Relaxed structures: In0.5Ga0.5As/In0.9375Ga0.0625P on In0.9375Ga0.0625P(001)

Each layer is strained to the substrate's lattice, and an alloy is one quasirandom cell.

A superlattice of the two layers (As24Ga13In35P24), relaxed in r2SCAN:
96
Lattice="8.283 0 0 0 8.283 0 0 0 35.202" pbc="T T T"
Ga 4.148 4.152 0.678
Ga 8.268 4.155 0.668
Ga 4.151 8.269 0.694
In 8.266 8.275 0.731
As 2.067 4.142 2.002
As 2.186 0.005 2.13
As 6.206 4.213 2.069
As 6.089 8.197 2.196
In 2.118 2.118 3.641
In 6.173 2.105 3.636
In 2.105 6.172 3.633
Ga 6.165 6.163 3.58
As 8.159 6.207 5.008
As 0.003 2.063 5.148
As 4.258 6.104 5.135
As 4.148 2.181 5.275
Ga 4.189 4.186 6.666
In 8.246 4.18 6.652
In 4.182 8.244 6.664
In 8.237 8.233 6.659
As 2.179 4.249 8.067
As 6.112 4.146 8.186
As 2.068 8.17 8.186
As 6.21 0.004 8.305
In 2.109 2.105 9.588
Ga 6.174 2.112 9.61
Ga 2.115 6.169 9.58
Ga 6.183 6.179 9.594
As 0.006 6.101 10.889
As 8.179 2.188 11.001
As 4.15 6.206 11.01
As 4.247 2.071 11.123
Ga 4.178 4.178 12.434
Ga 8.244 4.186 12.415
Ga 4.188 8.241 12.436
In 8.251 8.248 12.388
As 2.065 4.15 13.721
As 2.165 0 13.796
As 6.215 4.257 13.854
As 6.133 8.171 13.928
In 2.091 2.096 15.332
In 6.198 2.092 15.348
In 2.086 6.194 15.344
Ga 6.195 6.195 15.383
As 4.227 6.19 16.848
As 8.196 6.212 16.812
As 0.009 2.071 16.886
As 4.138 2.091 16.925
In 8.272 4.158 18.435
In 4.152 8.265 18.442
In 8.272 8.266 18.436
In 4.153 4.159 18.484
P 6.214 0.001 19.927
P 2.059 4.148 19.926
P 6.225 4.14 19.941
P 2.069 8.276 19.913
In 2.067 2.067 21.414
In 6.215 2.067 21.408
In 2.067 6.215 21.402
In 6.216 6.216 21.4
P 4.154 2.071 22.896
P 8.269 2.07 22.902
P 4.144 6.212 22.863
P 8.281 6.214 22.87
In 4.163 4.161 24.359
In 8.261 4.161 24.361
In 4.163 8.264 24.358
In 8.261 8.264 24.361
P 2.07 0 25.79
P 2.07 4.142 25.795
P 6.212 4.242 25.885
P 6.213 8.182 25.88
In 2.067 2.067 27.254
In 6.214 2.067 27.255
In 2.067 6.216 27.254
Ga 6.213 6.215 27.251
P 4.242 6.223 28.618
P 8.179 6.216 28.629
P 4.14 2.059 28.709
P 8.282 2.068 28.722
In 4.159 4.164 30.117
In 8.262 4.164 30.152
In 4.16 8.26 30.161
In 8.262 8.261 30.162
P 6.192 4.144 31.622
P 2.087 4.155 31.589
P 2.07 8.271 31.628
P 6.211 8.281 31.662
In 2.089 2.09 33.095
In 6.193 2.089 33.106
In 2.087 6.195 33.098
In 6.192 6.195 33.108
P 0 6.123 34.545
P 4.149 2.067 34.63
P 8.275 2.164 34.561
P 4.138 6.214 34.614
